Relaxed structures: In0.9375Ga0.0625As/In0.5Al0.25Ga0.25As on In0.625Al0.375As(001)

Each layer is strained to the substrate's lattice, and an alloy is one quasirandom cell.

A superlattice of the two layers (Al5As48Ga6In37), relaxed in r2SCAN:
96
Lattice="8.3835 0 0 0 8.3835 0 0 0 36.0297" pbc="T T T"
In 8.372 4.206 0.848
In 8.371 8.361 0.799
In 4.202 4.208 0.86
In 4.201 8.361 0.855
As 6.302 -0.001 2.392
As 2.092 4.195 2.396
As 6.291 4.188 2.412
As 2.08 8.376 2.377
In 2.092 6.291 3.944
In 6.293 6.291 3.943
In 2.092 2.089 3.957
In 6.292 2.088 3.952
As 4.205 2.092 5.515
As 8.371 2.094 5.523
As -0.001 6.287 5.492
As 4.195 6.289 5.484
In 4.217 4.209 7.055
In 8.361 4.209 7.059
In 4.217 8.364 7.057
In 8.361 8.365 7.06
As 2.097 0 8.565
As 2.097 4.191 8.568
As 6.29 4.289 8.662
As 6.289 8.284 8.659
In 2.094 2.092 10.107
In 6.293 2.093 10.107
In 2.094 6.29 10.108
Ga 6.291 6.29 10.108
As 4.29 6.291 11.548
As 4.193 2.093 11.64
As 8.287 6.299 11.562
As 0.002 2.084 11.655
In 4.211 4.216 13.141
In 8.368 4.215 13.146
In 4.211 8.361 13.151
In 8.367 8.36 13.19
As 6.268 0 14.746
As 2.1 4.204 14.677
As 6.287 4.194 14.707
As 2.118 8.373 14.715
In 2.121 2.115 16.261
In 6.268 2.115 16.271
In 2.12 6.272 16.261
In 6.267 6.271 16.269
As 8.38 2.094 17.789
As 0.003 6.291 17.771
As 4.202 2.19 17.873
As 4.192 6.202 17.852
Ga 4.209 4.21 19.285
In 8.367 4.204 19.32
In 4.208 8.375 19.325
In 8.363 8.372 19.33
As 2.212 4.195 20.707
As 2.095 0.008 20.841
As 6.171 4.282 20.781
As 6.284 8.294 20.916
In 2.143 2.145 22.32
In 6.247 2.137 22.308
Al 6.248 6.247 22.273
In 2.139 6.25 22.315
As 8.269 6.173 23.676
As -0.001 2.202 23.805
As 4.314 6.29 23.801
As 4.198 2.096 23.928
Ga 4.224 4.226 25.187
Ga 8.346 4.225 25.169
In 8.341 8.344 25.18
Al 4.225 8.352 25.196
As 2.092 4.301 26.465
As 6.286 4.202 26.574
As 2.201 8.274 26.569
As 6.173 0.004 26.683
Al 2.128 6.253 27.948
In 2.127 2.132 27.956
Ga 6.249 2.141 27.966
Al 6.258 6.261 27.959
As 0 6.281 29.207
As 8.272 2.096 29.334
As 4.195 6.168 29.328
As 4.298 2.204 29.454
In 8.342 4.231 30.83
In 4.232 8.339 30.826
In 8.334 8.337 30.822
Ga 4.232 4.229 30.853
As 2.189 4.196 32.218
As 2.091 8.382 32.299
As 6.194 4.312 32.354
As 6.284 8.262 32.439
In 2.118 2.119 33.803
In 6.268 2.117 33.813
In 2.114 6.266 33.814
Al 6.267 6.267 33.856
As 0.006 2.115 35.328
As 4.281 6.282 35.297
As 8.293 6.258 35.253
As 4.188 2.096 35.374
